Relaxed structures from a DFT study of gaseous BaH2; name: barium dihydride

They can include metastable forms and fragments. An ion may have rearranged or come apart. Learned potentials proposed many of the starting structures.

The neutral form of BaH2 (1 Ba and 2 H atoms, singlet), relaxed in ωB97X-D3(BJ):
3
pbc="F F F"
Ba -0.288 -0.292 0.669
H 1.954 -0.049 0.358
H -1.666 0.341 -1.028

The cation of BaH2 (1 Ba and 2 H atoms, charge +1, doublet), relaxed in ωB97X-D3(BJ):
3
pbc="F F F"
Ba -0.694 -0.792 1.742
H 0.696 0.367 -0.742
H -0.002 0.425 -1

The anion of BaH2 (1 Ba and 2 H atoms, charge -1, doublet), relaxed in ωB97X-D3(BJ):
3
pbc="F F F"
Ba -0.321 -0.338 0.745
H 1.995 0.015 0.348
H -1.674 0.323 -1.093
